Relaxed structures: monolayer BiOBr on Pb(100)

The learned potential PET-MAD placed the sheet on the contact. DFT then relaxed the sheet and the contact's outer planes.

The sheet on a slab of the contact (Bi8Br8O8Pb20), relaxed in r2SCAN+rVV10:
44
Lattice="7.7969 0 0 0 7.7969 0 0 0 30.5985" pbc="T T F"
Pb 5.458 0.78 7.056
Pb 0.78 2.339 7.056
Pb 3.899 3.899 7.056
Pb 7.017 5.458 7.056
Pb 2.339 7.017 7.056
Pb 0 0 9.336
Pb 3.119 1.559 9.336
Pb 6.238 3.119 9.336
Pb 1.559 4.678 9.336
Pb 4.678 6.238 9.336
Pb 5.458 0.78 12.117
Pb 0.78 2.339 12.117
Pb 3.899 3.899 12.117
Pb 7.017 5.458 12.117
Pb 2.339 7.017 12.117
Pb 3.128 1.574 14.4
Pb 6.224 3.105 14.399
Pb 1.547 4.691 14.402
Pb 4.679 6.235 14.415
Pb 0.016 7.786 14.397
Br 2.813 0.311 17.893
Br 6.703 0.337 17.898
Br 2.838 4.217 17.891
Br 6.73 4.243 17.895
Bi 0.873 2.277 19.51
Bi 4.77 2.278 19.509
Bi 0.873 6.175 19.509
Bi 4.77 6.176 19.509
O 0.871 0.329 20.75
O 6.721 2.279 20.75
O 0.874 4.225 20.75
O 4.769 0.329 20.752
O 2.821 2.276 20.75
O 4.772 4.225 20.752
O 2.821 6.174 20.752
O 6.721 6.177 20.752
Bi 2.822 0.328 22.007
Bi 6.72 0.327 22.006
Bi 2.822 4.227 22.008
Bi 6.72 4.226 22.007
Br 0.872 2.277 23.592
Br 4.771 2.277 23.592
Br 0.872 6.176 23.592
Br 4.771 6.176 23.592

The sheet on a slab of the contact (Bi8Br8O8Pb25), relaxed in r2SCAN+rVV10:
49
Lattice="7.7969 0 0 0 7.7969 0 0 0 33.0035" pbc="T T F"
Pb 0 0 7.154
Pb 3.119 1.559 7.154
Pb 6.238 3.119 7.154
Pb 1.559 4.678 7.154
Pb 4.678 6.238 7.154
Pb 5.458 0.78 9.449
Pb 0.78 2.339 9.449
Pb 3.899 3.899 9.449
Pb 7.017 5.458 9.449
Pb 2.339 7.017 9.449
Pb 0 0 12.028
Pb 3.119 1.559 12.028
Pb 6.238 3.119 12.028
Pb 1.559 4.678 12.028
Pb 4.678 6.238 12.028
Pb 5.458 0.78 14.555
Pb 0.78 2.339 14.555
Pb 3.899 3.899 14.555
Pb 7.017 5.458 14.555
Pb 2.339 7.017 14.555
Pb 7.786 0.017 16.854
Pb 3.109 1.557 16.866
Pb 6.238 3.106 16.891
Pb 1.574 4.686 16.864
Pb 4.691 6.209 16.862
Br 0.377 3.359 20.265
Br 4.27 3.378 20.258
Br 0.383 7.256 20.295
Br 4.273 7.281 20.281
Bi 2.328 1.423 21.892
Bi 6.223 1.424 21.89
Bi 2.328 5.315 21.893
Bi 6.223 5.316 21.894
O 0.375 1.421 23.13
O 4.277 1.423 23.131
O 2.326 3.369 23.134
O 6.224 3.369 23.131
O 0.376 5.315 23.131
O 4.276 5.318 23.132
O 2.327 7.268 23.131
O 6.224 7.269 23.129
Bi 0.377 3.369 24.39
Bi 4.276 3.369 24.392
Bi 0.376 7.269 24.385
Bi 4.276 7.268 24.387
Br 2.325 1.42 25.972
Br 6.224 1.42 25.973
Br 2.326 5.318 25.972
Br 6.224 5.318 25.971
